Relaxed structures: Pnma SrH2(011) on Pnma LaAsTe(001)

2 cells of SrH2(011) on 3 of LaAsTe(001), with [01-1] along [100]; the film is strained by −0.7% and −4.1% in the plane and +1.5% along its normal. The learned potential PET-MAD placed the film on the substrate, for up to three pairs of terminations. DFT then relaxed up to 6 Å on each side of the interface, with the rest of the substrate held and the rest of the film rigid, and the same atoms of each slab alone.

The interface (30 As, 96 H, 30 La, 48 Sr and 30 Te atoms), relaxed in r2SCAN+rVV10:
234
Lattice="0 7.8981 0 -12.5501 0 0 0 0 60.48" pbc="T T F"
Te -11.502 3.256 7.452
Te -7.319 3.256 7.452
Te -3.135 3.256 7.452
La -9.404 5.448 8.039
La -5.221 5.448 8.039
La -1.038 5.448 8.039
As -9.415 0.599 8.674
As -5.231 0.599 8.674
As -1.048 0.599 8.674
As -11.503 7.234 9.586
As -7.319 7.234 9.586
As -3.136 7.234 9.586
La -11.504 2.127 10.736
La -7.32 2.127 10.736
La -3.137 2.127 10.736
Te -9.412 4.531 10.982
Te -5.228 4.531 10.982
Te -1.045 4.531 10.982
La -11.504 6.134 12.799
La -7.321 6.134 12.799
La -3.138 6.134 12.799
Te -9.413 0.729 12.853
Te -5.229 0.729 12.853
Te -1.046 0.729 12.853
As -11.504 3.251 14.015
As -7.321 3.251 14.015
As -3.138 3.251 14.015
As -9.413 4.647 14.814
As -5.229 4.647 14.814
As -1.046 4.647 14.814
La -9.413 1.764 16.029
La -5.229 1.764 16.029
La -1.046 1.764 16.029
Te -11.504 7.169 15.976
Te -7.321 7.169 15.976
Te -3.138 7.169 15.976
Te -11.504 3.22 18.033
Te -7.321 3.22 18.033
Te -3.138 3.22 18.033
La -9.413 5.713 17.98
La -5.229 5.713 17.98
La -1.046 5.713 17.98
As -9.413 0.698 19.195
As -5.229 0.698 19.195
As -1.046 0.698 19.195
As -11.504 7.2 19.994
As -7.321 7.2 19.994
As -3.138 7.2 19.994
La -11.504 2.185 21.209
La -7.321 2.185 21.209
La -3.138 2.185 21.209
Te -9.413 4.678 21.156
Te -5.229 4.678 21.156
Te -1.046 4.678 21.156
Te -9.413 0.729 23.213
Te -5.229 0.729 23.213
Te -1.046 0.729 23.213
La -11.504 6.134 23.16
La -7.321 6.134 23.16
La -3.138 6.134 23.16
As -11.504 3.251 24.375
As -7.321 3.251 24.375
As -3.138 3.251 24.375
As -9.413 4.647 25.174
As -5.229 4.647 25.174
As -1.046 4.647 25.174
Te -11.504 7.169 26.336
Te -7.321 7.169 26.336
Te -3.138 7.169 26.336
La -9.413 1.764 26.389
La -5.229 1.764 26.389
La -1.046 1.764 26.389
Te -7.322 3.377 28.154
Te -11.496 3.243 28.4
Te -3.138 3.274 28.35
La -9.446 5.732 28.373
La -5.2 5.739 28.374
La -1.042 5.745 28.404
As -9.464 0.666 29.494
As -5.188 0.664 29.491
As -1.044 0.722 29.618
As -7.327 7.193 30.351
As -3.139 7.253 30.441
As -11.506 7.231 30.453
La -7.33 2.315 31.04
La -3.365 2.358 31.499
La -11.242 2.267 31.617
Te -1.005 4.546 31.573
Te -9.285 4.801 31.776
Te -5.372 4.826 31.786
H -8.922 1.651 32.775
H -5.902 1.447 32.976
H -2.215 1.334 33.09
H -12.152 1.108 33.447
Sr -1.161 7.179 33.454
Sr -7.408 7.098 33.601
H -3.509 3.11 33.802
H -11.152 3.142 33.891
H -3.442 7 34.053
H -9.725 7.142 34.09
Sr -7.35 3.098 34.226
Sr -1.023 2.93 34.432
Sr -3.988 1.108 35.145
H -6.768 5.183 35.067
H -0.554 5.217 35.094
Sr -10.598 5.267 35.115
H -7.877 1.013 35.156
Sr -10.344 1.197 35.2
Sr -4.203 5.129 35.166
H -1.611 0.833 35.315
H -9.035 3.468 36.004
H -5.572 7.34 36.087
H -5.841 2.717 36.261
H -2.715 3.396 36.294
H -11.723 7.356 36.292
H -12.177 2.612 36.591
H -8.805 6.566 36.73
H -2.597 6.484 36.826
H -11.086 4.949 37.443
Sr -7.333 0.747 37.493
H -3.551 1.021 37.474
H -9.718 1.066 37.485
Sr -7.265 4.806 37.501
H -4.883 4.944 37.453
Sr -1.1 0.708 37.594
Sr -0.957 4.771 37.579
H -7.882 2.788 38.619
Sr -10.351 3.026 38.615
Sr -4.06 3.031 38.606
Sr -4.25 6.947 38.614
Sr -10.491 6.98 38.599
H -1.64 2.765 38.7
H -6.656 6.728 38.691
H -0.341 6.705 38.736
H -11.823 1.2 39.556
H -5.548 1.2 39.556
H -9.019 5.149 39.559
H -2.744 5.149 39.559
H -8.687 0.352 40.049
H -2.412 0.352 40.049
H -12.152 4.297 40.057
H -5.877 4.297 40.057
H -9.761 2.734 40.912
H -3.486 2.734 40.912
H -11.08 6.687 40.913
H -4.805 6.687 40.913
Sr -7.349 2.48 41.009
Sr -1.074 2.48 41.009
Sr -7.217 6.427 41.007
Sr -0.942 6.427 41.007
Sr -10.489 0.783 42.045
Sr -4.214 0.783 42.045
Sr -10.352 4.73 42.042
Sr -4.077 4.73 42.042
H -6.625 0.523 42.138
H -0.35 0.523 42.138
H -7.941 4.475 42.14
H -1.666 4.475 42.14
H -11.823 2.911 42.997
H -5.548 2.911 42.997
H -9.019 6.86 43
H -2.744 6.86 43
H -8.687 2.062 43.491
H -2.412 2.062 43.491
H -12.152 6.008 43.498
H -5.877 6.008 43.498
Sr -7.217 0.239 44.449
Sr -0.942 0.239 44.449
H -11.08 0.5 44.354
H -4.805 0.5 44.354
H -9.761 4.444 44.353
H -3.486 4.444 44.353
Sr -7.349 4.19 44.451
Sr -1.074 4.19 44.451
Sr -10.489 2.494 45.486
Sr -4.214 2.494 45.486
Sr -10.352 6.441 45.483
Sr -4.077 6.441 45.483
H -6.625 2.234 45.579
H -0.35 2.234 45.579
H -7.941 6.186 45.582
H -1.666 6.186 45.582
H -9.019 0.672 46.441
H -2.744 0.672 46.441
H -11.823 4.622 46.438
H -5.548 4.622 46.438
H -8.687 3.773 46.932
H -2.412 3.773 46.932
H -12.152 7.718 46.94
H -5.877 7.718 46.94
H -11.08 2.21 47.796
H -4.805 2.21 47.796
H -9.761 6.155 47.794
H -3.486 6.155 47.794
Sr -7.217 1.95 47.89
Sr -0.942 1.95 47.89
Sr -7.349 5.901 47.892
Sr -1.074 5.901 47.892
Sr -10.303 0.254 48.949
Sr -4.027 0.254 48.949
Sr -10.539 4.204 48.95
Sr -4.264 4.204 48.95
H -7.895 0.008 49.027
H -1.62 0.008 49.027
H -6.672 3.955 49.026
H -0.397 3.955 49.026
H -9.06 2.404 49.882
H -2.785 2.404 49.882
H -11.786 6.352 49.876
H -5.511 6.352 49.876
H -12.045 1.58 50.326
H -5.77 1.58 50.326
H -8.796 5.528 50.321
H -2.521 5.528 50.321
H -11.242 3.942 51.281
H -4.967 3.942 51.281
H -9.595 7.889 51.282
H -3.32 7.889 51.282
Sr -7.351 3.779 51.36
Sr -1.076 3.779 51.36
Sr -7.213 7.727 51.358
Sr -0.938 7.727 51.358
Sr -10.282 2.009 52.321
Sr -4.007 2.009 52.321
Sr -10.557 5.959 52.322
Sr -4.282 5.959 52.322
H -7.911 1.767 52.495
H -1.636 1.767 52.495
H -6.652 5.717 52.495
H -0.377 5.717 52.495
H -11.568 0.163 53.028
H -5.293 0.163 53.028
H -9.279 4.105 53.035
H -3.004 4.105 53.035

The strained slab of Pnma SrH2(011) alone (96 H and 48 Sr atoms), relaxed in r2SCAN+rVV10:
144
Lattice="0 7.8981 0 -12.5501 0 0 0 0 33.6" pbc="T T F"
H -12.389 0.875 7.036
H -6.113 0.874 7.037
H -8.432 4.823 7.039
H -2.156 4.824 7.037
H -11.027 3.202 7.514
H -4.75 3.201 7.514
H -9.793 7.15 7.515
H -3.517 7.151 7.514
Sr -7.138 2.966 7.743
Sr -0.865 2.966 7.743
Sr -7.406 6.914 7.744
Sr -1.129 6.915 7.743
Sr -10.483 1.188 8.693
Sr -4.208 1.187 8.694
Sr -10.337 5.137 8.694
Sr -4.061 5.137 8.694
H -8.098 1.044 8.755
H -1.822 1.044 8.755
H -6.446 4.993 8.755
H -0.173 4.993 8.756
H -8.897 3.382 9.739
H -2.622 3.383 9.738
H -11.922 7.332 9.741
H -5.649 7.332 9.741
H -12.182 2.579 10.13
H -5.908 2.58 10.129
H -8.639 6.529 10.131
H -2.363 6.531 10.132
H -9.809 1.005 11.011
H -3.534 1.005 11.011
H -11.013 4.954 11.012
H -4.738 4.954 11.012
Sr -7.398 0.792 11.106
Sr -1.123 0.791 11.106
Sr -7.149 4.74 11.105
Sr -0.875 4.739 11.106
Sr -10.319 3.015 12.161
Sr -4.044 3.016 12.161
Sr -10.504 6.966 12.161
Sr -4.23 6.966 12.161
H -7.908 2.794 12.259
H -1.633 2.793 12.259
H -6.641 6.742 12.259
H -0.364 6.741 12.259
H -11.815 1.232 13.107
H -5.54 1.232 13.107
H -9.011 5.181 13.11
H -2.736 5.181 13.11
H -8.68 0.384 13.601
H -2.405 0.384 13.601
H -12.144 4.329 13.608
H -5.869 4.329 13.608
H -9.753 2.766 14.463
H -3.478 2.766 14.463
H -11.072 6.719 14.465
H -4.797 6.719 14.465
Sr -7.342 2.512 14.561
Sr -1.067 2.512 14.561
Sr -7.209 6.459 14.559
Sr -0.934 6.459 14.559
Sr -10.481 0.815 15.596
Sr -4.206 0.815 15.596
Sr -10.344 4.763 15.593
Sr -4.069 4.763 15.593
H -6.617 0.555 15.689
H -0.342 0.555 15.689
H -7.934 4.507 15.692
H -1.659 4.507 15.692
H -11.815 2.943 16.548
H -5.54 2.943 16.548
H -9.011 6.892 16.552
H -2.736 6.892 16.552
H -8.68 2.095 17.042
H -2.405 2.095 17.042
H -12.144 6.04 17.05
H -5.869 6.04 17.05
H -11.072 0.532 17.906
H -4.797 0.532 17.906
H -9.753 4.476 17.904
H -3.478 4.476 17.904
Sr -7.209 0.271 18
Sr -0.934 0.271 18
Sr -7.342 4.222 18.002
Sr -1.067 4.222 18.002
Sr -10.481 2.526 19.038
Sr -4.206 2.526 19.038
Sr -10.344 6.473 19.035
Sr -4.069 6.473 19.035
H -6.617 2.266 19.131
H -0.342 2.266 19.131
H -7.934 6.218 19.133
H -1.659 6.218 19.133
H -9.011 0.704 19.993
H -2.736 0.704 19.993
H -11.815 4.654 19.99
H -5.54 4.654 19.99
H -8.68 3.805 20.484
H -2.405 3.805 20.484
H -12.144 7.75 20.491
H -5.869 7.75 20.491
H -11.072 2.242 21.347
H -4.797 2.242 21.347
H -9.753 6.187 21.346
H -3.478 6.187 21.346
Sr -7.209 1.982 21.442
Sr -0.934 1.982 21.442
Sr -7.342 5.933 21.443
Sr -1.067 5.933 21.443
Sr -10.295 0.286 22.5
Sr -4.02 0.286 22.5
Sr -10.532 4.236 22.502
Sr -4.257 4.236 22.502
H -7.887 0.04 22.578
H -1.612 0.04 22.578
H -6.664 3.988 22.578
H -0.389 3.988 22.578
H -9.052 2.436 23.433
H -2.777 2.436 23.433
H -11.778 6.384 23.427
H -5.503 6.384 23.427
H -12.038 1.612 23.878
H -5.763 1.612 23.878
H -8.789 5.56 23.873
H -2.514 5.56 23.873
H -9.587 0.022 24.834
H -3.312 0.022 24.834
H -11.235 3.974 24.832
H -4.96 3.974 24.832
Sr -7.343 3.811 24.911
Sr -1.068 3.811 24.911
Sr -7.205 7.759 24.91
Sr -0.93 7.759 24.91
Sr -10.275 2.041 25.872
Sr -4 2.041 25.872
Sr -10.549 5.991 25.874
Sr -4.274 5.991 25.874
H -7.903 1.799 26.047
H -1.628 1.799 26.047
H -6.645 5.749 26.047
H -0.369 5.749 26.047
H -11.56 0.195 26.579
H -5.285 0.195 26.579
H -9.271 4.137 26.587
H -2.996 4.137 26.587
